Relaxed surfaces of CuGeZnO4 (Imma)

Miller indices refer to the conventional cell with roughly a = 5.7 Å, b = 5.7 Å, c = 9.0 Å. A slab's termination, or an adsorbate's site, needn't be the most stable one. Unless it was free, the lattice is the bulk crystal's, which may come from another functional.

A (001) slab with OH added as an adsorbate (4 Cu, 4 Ge, 1 H, 17 O and 4 Zn atoms, net moment 3 μB), relaxed in r2SCAN with the first 17 atoms held:
30
Lattice="5.6619 0 0 0 5.7413 0 0 0 23.0415" pbc="T T F"
O 1.507 4.205 5.732
O 4.154 4.205 5.732
Ge 0 4.205 6.442
Zn 2.831 4.204 7.066
O 0 2.759 7.743
O 0 5.649 7.744
Cu 1.397 1.333 7.952
Cu 4.265 1.333 7.952
O 2.831 0.026 8.352
O 2.831 2.641 8.352
Zn 0 4.203 9.156
O 1.58 4.204 10.233
O 4.082 4.204 10.233
O 1.58 1.333 10.309
O 4.082 1.333 10.309
Ge 2.831 2.769 10.271
Ge 2.831 5.639 10.27
Zn 0.01 1.442 11.505
O 2.75 2.897 12.222
O 2.811 5.479 12.207
Cu 1.416 4.224 12.457
Cu 4.26 4.15 12.608
O 0.064 5.537 12.647
O 0.12 2.993 12.657
Zn 2.69 1.315 13.583
O 4.382 1.634 14.334
Ge 5.539 0.38 14.447
O 1.476 0.733 14.887
O 4.663 4.687 15.015
H 5.177 3.891 15.205

A (001) slab (4 Cu, 4 Ge, 16 O and 4 Zn atoms, net moment 4 μB), relaxed in r2SCAN with the first 17 atoms held:
28
Lattice="5.6619 0 0 0 5.7413 0 0 0 23.0415" pbc="T T F"
O 1.507 4.205 5.732
O 4.154 4.205 5.732
Ge 0 4.205 6.442
Zn 2.831 4.204 7.066
O 0 2.759 7.743
O 0 5.649 7.744
Cu 1.397 1.333 7.952
Cu 4.265 1.333 7.952
O 2.831 0.026 8.352
O 2.831 2.641 8.352
Zn 0 4.203 9.156
O 1.58 4.204 10.233
O 4.082 4.204 10.233
O 1.58 1.333 10.309
O 4.082 1.333 10.309
Ge 2.831 2.769 10.271
Ge 2.831 5.639 10.27
Zn 0 1.333 11.386
O 2.832 2.895 12.191
O 2.83 5.51 12.189
Cu 1.398 4.201 12.591
Cu 4.265 4.202 12.591
O 0.002 2.777 12.801
O 0 5.627 12.799
Zn 2.831 1.331 13.476
Ge 0 1.329 14.1
O 1.508 1.325 14.81
O 4.154 1.33 14.809

A (001) slab (4 Cu, 4 Ge, 16 O and 4 Zn atoms, net moment 4 μB), relaxed in HSE06+D4 with the first 17 atoms held:
28
Lattice="5.6619 0 0 0 5.7413 0 0 0 23.0415" pbc="T T F"
O 1.507 4.205 5.732
O 4.154 4.205 5.732
Ge 0 4.205 6.442
Zn 2.831 4.204 7.066
O 0 2.759 7.743
O 0 5.649 7.744
Cu 1.397 1.333 7.952
Cu 4.265 1.333 7.952
O 2.831 0.026 8.352
O 2.831 2.641 8.352
Zn 0 4.203 9.156
O 1.58 4.204 10.233
O 4.082 4.204 10.233
O 1.58 1.333 10.309
O 4.082 1.333 10.309
Ge 2.831 2.769 10.271
Ge 2.831 5.639 10.27
Zn 0 1.333 11.37
O 2.831 2.903 12.172
O 2.831 5.505 12.172
Cu 1.396 4.204 12.565
Cu 4.266 4.204 12.565
O 0 2.78 12.777
O 0 5.629 12.778
Zn 2.831 1.333 13.449
Ge 0 1.334 14.069
O 1.503 1.335 14.772
O 4.159 1.335 14.772

A (001) slab with OH added as an adsorbate (4 Cu, 4 Ge, 1 H, 17 O and 4 Zn atoms, net moment 3 μB), relaxed in HSE06+D4 with the first 17 atoms held:
30
Lattice="5.6619 0 0 0 5.7413 0 0 0 23.0415" pbc="T T F"
O 1.507 4.205 5.732
O 4.154 4.205 5.732
Ge 0 4.205 6.442
Zn 2.831 4.204 7.066
O 0 2.759 7.743
O 0 5.649 7.744
Cu 1.397 1.333 7.952
Cu 4.265 1.333 7.952
O 2.831 0.026 8.352
O 2.831 2.641 8.352
Zn 0 4.203 9.156
O 1.58 4.204 10.233
O 4.082 4.204 10.233
O 1.58 1.333 10.309
O 4.082 1.333 10.309
Ge 2.831 2.769 10.271
Ge 2.831 5.639 10.27
Zn 0.012 1.438 11.485
O 2.735 2.907 12.206
O 2.8 5.468 12.19
Cu 1.418 4.224 12.425
O 0.14 3.008 12.604
Cu 4.265 4.15 12.588
O 0.084 5.526 12.615
Zn 2.675 1.308 13.579
O 4.381 1.616 14.287
Ge 5.524 0.368 14.406
O 1.454 0.697 14.867
O 4.639 4.658 14.922
H 5.133 3.858 15.129
